Relaxed structures from a DFT study of Ta(CH3)3 adsorbed on N-terminated ε-TaN(10-11)

They can include metastable forms and reference structures, such as a clean host or a free molecule. Learned potentials proposed many of the starting structures, and made any amorphous part.

A slab (C3H9N48Ta49), relaxed in rev-vdW-DF2 with the first 56 atoms held:
109
Lattice="10.7408 0 0 0 10.4199 0 0 0 25" pbc="T T F"
N 3.712 1.023 6
N 9.083 3.628 6
N 3.712 6.233 6
N 9.083 8.838 6
Ta 5.541 0 6.553
Ta 0.17 2.605 6.553
Ta 5.541 5.21 6.553
Ta 0.17 7.815 6.553
Ta 2.224 0 6.961
N 7.594 0.559 6.961
Ta 7.594 2.605 6.961
N 2.224 3.164 6.961
Ta 2.224 5.21 6.961
N 7.594 5.769 6.961
Ta 7.594 7.815 6.961
N 2.224 8.374 6.961
Ta 9.648 0 7.369
Ta 4.277 2.605 7.369
Ta 9.648 5.21 7.369
Ta 4.277 7.815 7.369
N 0.735 1.023 7.922
N 6.106 3.628 7.922
N 0.735 6.233 7.922
N 6.106 8.838 7.922
N 5.292 1.023 8.447
N 10.662 3.628 8.447
N 5.292 6.233 8.447
N 10.662 8.838 8.447
Ta 7.12 0 9
Ta 1.75 2.605 9
Ta 7.12 5.21 9
Ta 1.75 7.815 9
Ta 3.803 0 9.408
N 9.174 0.559 9.408
Ta 9.174 2.605 9.408
N 3.803 3.164 9.408
Ta 3.803 5.21 9.408
N 9.174 5.769 9.408
Ta 9.174 7.815 9.408
N 3.803 8.374 9.408
Ta 0.486 0 9.816
Ta 5.857 2.605 9.816
Ta 0.486 5.21 9.816
Ta 5.857 7.815 9.816
N 2.315 1.023 10.369
N 7.685 3.628 10.369
N 2.315 6.233 10.369
N 7.685 8.838 10.369
N 6.872 1.023 10.894
N 1.501 3.628 10.894
N 6.872 6.233 10.894
N 1.501 8.838 10.894
Ta 8.7 0 11.447
Ta 3.33 2.605 11.447
Ta 8.7 5.21 11.447
Ta 3.33 7.815 11.447
N 5.38 3.156 11.844
Ta 5.399 10.394 11.847
N 0.014 0.557 11.853
Ta 0.024 2.597 11.86
Ta 5.376 5.201 11.857
N 0.009 5.766 11.877
Ta 0.021 7.802 11.858
N 5.386 8.354 11.86
Ta 2.074 -0.001 12.261
Ta 7.434 2.603 12.261
Ta 2.054 5.21 12.301
Ta 7.441 7.822 12.259
N 3.917 1.006 12.783
N 9.27 3.633 12.802
N 3.881 6.23 12.808
N 9.271 8.848 12.777
N 8.421 1.011 13.325
N 3.061 3.587 13.335
N 3.054 8.822 13.32
N 8.388 6.218 13.361
Ta 10.337 0.007 13.93
Ta 4.989 2.576 13.911
Ta 4.987 7.792 13.932
Ta 10.258 5.234 13.951
Ta 6.846 5.168 14.248
Ta 6.885 -0.001 14.269
N 1.657 0.553 14.331
Ta 1.54 2.564 14.293
N 7.005 3.152 14.336
Ta 1.513 7.883 14.278
N 6.986 8.408 14.314
N 1.603 5.844 14.446
Ta 3.73 0.023 14.594
Ta 9.099 2.613 14.584
Ta 9.047 7.883 14.605
Ta 3.704 5.123 14.686
N 5.408 6.169 15.136
N 5.38 0.962 15.166
N 0.018 8.815 15.151
N 10.731 3.564 15.355
C 9.755 6.227 16.121
Ta 1.279 4.786 16.242
H 8.94 6.922 16.523
H 4.41 4.288 16.553
H 9.392 5.295 16.581
H 10.637 6.6 16.709
C 3.452 4.695 16.988
H 3.145 3.837 17.611
H 3.721 5.537 17.646
C 0.882 4.832 18.418
H 10.588 5.088 18.698
H 1.055 3.788 18.755
H 1.553 5.463 19.022

A slab (C3H9N48Ta49), relaxed in rev-vdW-DF2 with the first 56 atoms held:
109
Lattice="10.7408 0 0 0 10.4199 0 0 0 25" pbc="T T F"
N 3.712 1.023 6
N 9.083 3.628 6
N 3.712 6.233 6
N 9.083 8.838 6
Ta 5.541 0 6.553
Ta 0.17 2.605 6.553
Ta 5.541 5.21 6.553
Ta 0.17 7.815 6.553
Ta 2.224 0 6.961
N 7.594 0.559 6.961
Ta 7.594 2.605 6.961
N 2.224 3.164 6.961
Ta 2.224 5.21 6.961
N 7.594 5.769 6.961
Ta 7.594 7.815 6.961
N 2.224 8.374 6.961
Ta 9.648 0 7.369
Ta 4.277 2.605 7.369
Ta 9.648 5.21 7.369
Ta 4.277 7.815 7.369
N 0.735 1.023 7.922
N 6.106 3.628 7.922
N 0.735 6.233 7.922
N 6.106 8.838 7.922
N 5.292 1.023 8.447
N 10.662 3.628 8.447
N 5.292 6.233 8.447
N 10.662 8.838 8.447
Ta 7.12 0 9
Ta 1.75 2.605 9
Ta 7.12 5.21 9
Ta 1.75 7.815 9
Ta 3.803 0 9.408
N 9.174 0.559 9.408
Ta 9.174 2.605 9.408
N 3.803 3.164 9.408
Ta 3.803 5.21 9.408
N 9.174 5.769 9.408
Ta 9.174 7.815 9.408
N 3.803 8.374 9.408
Ta 0.486 0 9.816
Ta 5.857 2.605 9.816
Ta 0.486 5.21 9.816
Ta 5.857 7.815 9.816
N 2.315 1.023 10.369
N 7.685 3.628 10.369
N 2.315 6.233 10.369
N 7.685 8.838 10.369
N 6.872 1.023 10.894
N 1.501 3.628 10.894
N 6.872 6.233 10.894
N 1.501 8.838 10.894
Ta 8.7 0 11.447
Ta 3.33 2.605 11.447
Ta 8.7 5.21 11.447
Ta 3.33 7.815 11.447
Ta 0.025 2.582 11.848
N 0.005 5.76 11.847
N 5.394 8.374 11.843
N 0.011 0.543 11.856
N 5.383 3.163 11.86
Ta 5.402 5.2 11.864
Ta 0.012 7.803 11.851
Ta 5.392 10.409 11.857
Ta 2.067 0.007 12.262
Ta 7.438 2.607 12.27
Ta 2.056 5.204 12.261
Ta 7.45 7.803 12.293
N 3.904 1.024 12.806
N 9.281 3.615 12.783
N 3.894 6.233 12.787
N 9.264 8.835 12.808
N 8.416 0.996 13.328
N 3.049 3.617 13.336
N 8.411 6.188 13.345
N 3.032 8.833 13.324
Ta 4.982 2.634 13.937
Ta 10.343 5.198 13.925
Ta 4.904 7.875 13.892
Ta 10.369 10.402 13.93
Ta 1.498 7.787 14.249
Ta 6.857 0.04 14.281
N 1.634 0.597 14.312
Ta 1.5 2.607 14.269
N 1.621 5.763 14.335
N 7.036 3.136 14.352
Ta 6.956 5.181 14.379
N 6.977 8.404 14.396
Ta 3.721 0.035 14.603
Ta 9.095 2.627 14.591
Ta 3.699 5.261 14.57
Ta 9.08 7.768 14.71
N 0.068 8.787 15.125
N 5.374 1.002 15.16
N 0.003 3.57 15.166
N 5.296 6.284 15.257
Ta 6.568 7.437 16.235
H 6.768 4.356 16.497
H 9.698 7.206 16.901
C 7.054 5.337 16.953
C 8.806 7.87 16.97
H 9.129 8.864 17.31
H 8.035 5.209 17.427
H 6.26 5.413 17.731
H 8.229 7.426 17.805
H 6.154 9.522 17.979
C 5.947 8.441 18.09
H 4.849 8.337 18.17
H 6.392 8.122 19.046

A slab (C3H9N48Ta49), relaxed in rev-vdW-DF2 with the first 56 atoms held:
109
Lattice="10.7408 0 0 0 10.4199 0 0 0 25" pbc="T T F"
N 3.712 1.023 6
N 9.083 3.628 6
N 3.712 6.233 6
N 9.083 8.838 6
Ta 5.541 0 6.553
Ta 0.17 2.605 6.553
Ta 5.541 5.21 6.553
Ta 0.17 7.815 6.553
Ta 2.224 0 6.961
N 7.594 0.559 6.961
Ta 7.594 2.605 6.961
N 2.224 3.164 6.961
Ta 2.224 5.21 6.961
N 7.594 5.769 6.961
Ta 7.594 7.815 6.961
N 2.224 8.374 6.961
Ta 9.648 0 7.369
Ta 4.277 2.605 7.369
Ta 9.648 5.21 7.369
Ta 4.277 7.815 7.369
N 0.735 1.023 7.922
N 6.106 3.628 7.922
N 0.735 6.233 7.922
N 6.106 8.838 7.922
N 5.292 1.023 8.447
N 10.662 3.628 8.447
N 5.292 6.233 8.447
N 10.662 8.838 8.447
Ta 7.12 0 9
Ta 1.75 2.605 9
Ta 7.12 5.21 9
Ta 1.75 7.815 9
Ta 3.803 0 9.408
N 9.174 0.559 9.408
Ta 9.174 2.605 9.408
N 3.803 3.164 9.408
Ta 3.803 5.21 9.408
N 9.174 5.769 9.408
Ta 9.174 7.815 9.408
N 3.803 8.374 9.408
Ta 0.486 0 9.816
Ta 5.857 2.605 9.816
Ta 0.486 5.21 9.816
Ta 5.857 7.815 9.816
N 2.315 1.023 10.369
N 7.685 3.628 10.369
N 2.315 6.233 10.369
N 7.685 8.838 10.369
N 6.872 1.023 10.894
N 1.501 3.628 10.894
N 6.872 6.233 10.894
N 1.501 8.838 10.894
Ta 8.7 0 11.447
Ta 3.33 2.605 11.447
Ta 8.7 5.21 11.447
Ta 3.33 7.815 11.447
N 0.019 0.574 11.806
Ta 5.385 10.413 11.847
Ta 0.013 2.606 11.858
N 5.386 3.157 11.86
Ta 5.391 5.197 11.853
N 0.012 5.761 11.873
Ta 0.017 7.805 11.867
N 5.38 8.374 11.857
Ta 7.455 2.615 12.277
Ta 2.064 5.213 12.27
Ta 7.439 7.807 12.262
Ta 2.077 10.408 12.257
N 3.912 1.02 12.797
N 9.265 3.624 12.826
N 3.901 6.229 12.792
N 9.272 8.834 12.808
N 8.419 1.006 13.298
N 3.041 3.609 13.342
N 3.019 8.792 13.349
N 8.419 6.208 13.364
Ta 10.355 0.008 13.845
Ta 4.988 2.61 13.943
Ta 4.953 7.836 13.923
Ta 10.35 5.19 13.95
N 1.641 0.572 14.288
Ta 1.495 2.585 14.257
N 7.002 3.189 14.32
Ta 6.863 5.203 14.272
N 1.623 5.83 14.319
Ta 1.444 7.844 14.309
N 6.956 8.414 14.258
Ta 6.933 10.416 14.314
Ta 3.741 0.03 14.609
Ta 3.721 5.248 14.597
Ta 9.057 2.478 14.728
Ta 9.011 7.866 14.674
N 0.014 3.536 15.145
N 5.381 0.972 15.165
N 5.369 6.192 15.156
N 10.71 8.899 15.305
Ta 9.44 10.261 16.409
H 8.08 7.364 16.551
H 8.209 2.805 16.791
C 8.951 1.995 17.044
C 8.306 8.415 16.952
H 1.123 0.888 17.085
H 7.3 8.735 17.273
C 0.455 0.213 17.657
H 8.33 1.358 17.734
H 9.726 2.485 17.65
H 8.922 8.187 17.848
H 1.014 9.699 17.841
H 0.241 0.705 18.622

A slab (C3H9N48Ta49), relaxed in rev-vdW-DF2 with the first 56 atoms held:
109
Lattice="10.7408 0 0 0 10.4199 0 0 0 25" pbc="T T F"
N 3.712 1.023 6
N 9.083 3.628 6
N 3.712 6.233 6
N 9.083 8.838 6
Ta 5.541 0 6.553
Ta 0.17 2.605 6.553
Ta 5.541 5.21 6.553
Ta 0.17 7.815 6.553
Ta 2.224 0 6.961
N 7.594 0.559 6.961
Ta 7.594 2.605 6.961
N 2.224 3.164 6.961
Ta 2.224 5.21 6.961
N 7.594 5.769 6.961
Ta 7.594 7.815 6.961
N 2.224 8.374 6.961
Ta 9.648 0 7.369
Ta 4.277 2.605 7.369
Ta 9.648 5.21 7.369
Ta 4.277 7.815 7.369
N 0.735 1.023 7.922
N 6.106 3.628 7.922
N 0.735 6.233 7.922
N 6.106 8.838 7.922
N 5.292 1.023 8.447
N 10.662 3.628 8.447
N 5.292 6.233 8.447
N 10.662 8.838 8.447
Ta 7.12 0 9
Ta 1.75 2.605 9
Ta 7.12 5.21 9
Ta 1.75 7.815 9
Ta 3.803 0 9.408
N 9.174 0.559 9.408
Ta 9.174 2.605 9.408
N 3.803 3.164 9.408
Ta 3.803 5.21 9.408
N 9.174 5.769 9.408
Ta 9.174 7.815 9.408
N 3.803 8.374 9.408
Ta 0.486 0 9.816
Ta 5.857 2.605 9.816
Ta 0.486 5.21 9.816
Ta 5.857 7.815 9.816
N 2.315 1.023 10.369
N 7.685 3.628 10.369
N 2.315 6.233 10.369
N 7.685 8.838 10.369
N 6.872 1.023 10.894
N 1.501 3.628 10.894
N 6.872 6.233 10.894
N 1.501 8.838 10.894
Ta 8.7 0 11.447
Ta 3.33 2.605 11.447
Ta 8.7 5.21 11.447
Ta 3.33 7.815 11.447
N 5.375 3.155 11.847
N 0.023 5.769 11.844
Ta 5.395 10.397 11.848
N 0.013 0.558 11.86
Ta 0.032 2.595 11.864
Ta 5.382 5.198 11.851
Ta 0.022 7.804 11.858
N 5.382 8.358 11.856
Ta 2.067 0.002 12.27
Ta 7.427 2.599 12.261
Ta 2.079 5.198 12.293
Ta 7.437 7.822 12.262
N 3.91 1.01 12.783
N 9.264 3.628 12.787
N 3.894 6.231 12.808
N 9.274 8.839 12.806
N 8.42 1.012 13.336
N 3.04 3.582 13.345
N 8.402 6.228 13.324
N 3.046 8.81 13.328
Ta 10.352 0.029 13.937
Ta 4.973 2.592 13.925
Ta 10.275 5.271 13.893
Ta 4.999 7.797 13.93
Ta 6.869 5.182 14.249
Ta 6.87 0.002 14.269
N 6.991 3.158 14.335
Ta 1.487 7.855 14.281
N 7.005 8.412 14.312
N 1.665 0.53 14.352
Ta 1.586 2.575 14.379
N 1.608 5.799 14.397
Ta 3.724 0.022 14.591
Ta 9.069 2.655 14.57
Ta 9.091 7.849 14.603
Ta 3.71 5.163 14.71
N 5.439 6.182 15.126
N 5.373 0.965 15.166
N 0.004 8.817 15.16
N 10.666 3.679 15.258
Ta 1.2 4.83 16.234
H 1.386 1.746 16.497
C 1.681 2.726 16.949
H 4.332 4.59 16.891
C 3.439 5.253 16.97
H 3.764 6.243 17.32
H 2.662 2.591 17.422
H 0.89 2.811 17.728
H 2.867 4.798 17.804
H 0.794 6.914 17.983
C 0.589 5.832 18.093
H 10.232 5.727 18.179
H 1.04 5.513 19.047

A slab (C3H9N48Ta49), relaxed in rev-vdW-DF2 with the first 56 atoms held:
109
Lattice="10.7408 0 0 0 10.4199 0 0 0 25" pbc="T T F"
N 3.712 1.023 6
N 9.083 3.628 6
N 3.712 6.233 6
N 9.083 8.838 6
Ta 5.541 0 6.553
Ta 0.17 2.605 6.553
Ta 5.541 5.21 6.553
Ta 0.17 7.815 6.553
Ta 2.224 0 6.961
N 7.594 0.559 6.961
Ta 7.594 2.605 6.961
N 2.224 3.164 6.961
Ta 2.224 5.21 6.961
N 7.594 5.769 6.961
Ta 7.594 7.815 6.961
N 2.224 8.374 6.961
Ta 9.648 0 7.369
Ta 4.277 2.605 7.369
Ta 9.648 5.21 7.369
Ta 4.277 7.815 7.369
N 0.735 1.023 7.922
N 6.106 3.628 7.922
N 0.735 6.233 7.922
N 6.106 8.838 7.922
N 5.292 1.023 8.447
N 10.662 3.628 8.447
N 5.292 6.233 8.447
N 10.662 8.838 8.447
Ta 7.12 0 9
Ta 1.75 2.605 9
Ta 7.12 5.21 9
Ta 1.75 7.815 9
Ta 3.803 0 9.408
N 9.174 0.559 9.408
Ta 9.174 2.605 9.408
N 3.803 3.164 9.408
Ta 3.803 5.21 9.408
N 9.174 5.769 9.408
Ta 9.174 7.815 9.408
N 3.803 8.374 9.408
Ta 0.486 0 9.816
Ta 5.857 2.605 9.816
Ta 0.486 5.21 9.816
Ta 5.857 7.815 9.816
N 2.315 1.023 10.369
N 7.685 3.628 10.369
N 2.315 6.233 10.369
N 7.685 8.838 10.369
N 6.872 1.023 10.894
N 1.501 3.628 10.894
N 6.872 6.233 10.894
N 1.501 8.838 10.894
Ta 8.7 0 11.447
Ta 3.33 2.605 11.447
Ta 8.7 5.21 11.447
Ta 3.33 7.815 11.447
N 0.005 0.55 11.847
N 5.394 3.164 11.844
Ta 0.025 7.792 11.848
Ta 0.012 2.593 11.851
Ta 5.392 5.199 11.857
N 0.011 5.753 11.856
N 5.383 8.373 11.86
Ta 5.402 10.41 11.864
Ta 7.45 2.593 12.293
Ta 2.067 5.217 12.262
Ta 7.438 7.817 12.27
Ta 2.056 10.414 12.261
N 3.894 1.023 12.787
N 9.264 3.626 12.808
N 3.904 6.234 12.806
N 9.281 8.825 12.783
N 8.411 0.978 13.345
N 3.032 3.623 13.324
N 8.416 6.206 13.328
N 3.049 8.827 13.336
Ta 4.904 2.666 13.892
Ta 10.369 5.192 13.93
Ta 4.982 7.844 13.937
Ta 10.343 10.407 13.925
Ta 1.498 2.577 14.249
N 1.621 0.552 14.335
Ta 6.857 5.25 14.28
N 1.634 5.807 14.312
Ta 1.5 7.817 14.27
N 6.977 3.194 14.396
N 7.036 8.346 14.352
Ta 6.957 10.391 14.38
Ta 3.699 0.05 14.57
Ta 3.721 5.244 14.603
Ta 9.095 7.837 14.591
Ta 9.08 2.558 14.71
N 0.067 3.577 15.125
N 5.374 6.212 15.16
N 0.003 8.779 15.166
N 5.296 1.074 15.257
Ta 6.567 2.225 16.235
H 6.772 9.562 16.496
H 9.698 2.003 16.906
C 7.052 0.124 16.954
C 8.804 2.664 16.97
H 9.124 3.66 17.309
H 8.033 0 17.429
H 6.256 0.197 17.729
H 8.227 2.221 17.806
H 6.122 4.293 17.991
C 5.934 3.208 18.096
H 4.837 3.082 18.174
H 6.383 2.89 19.05
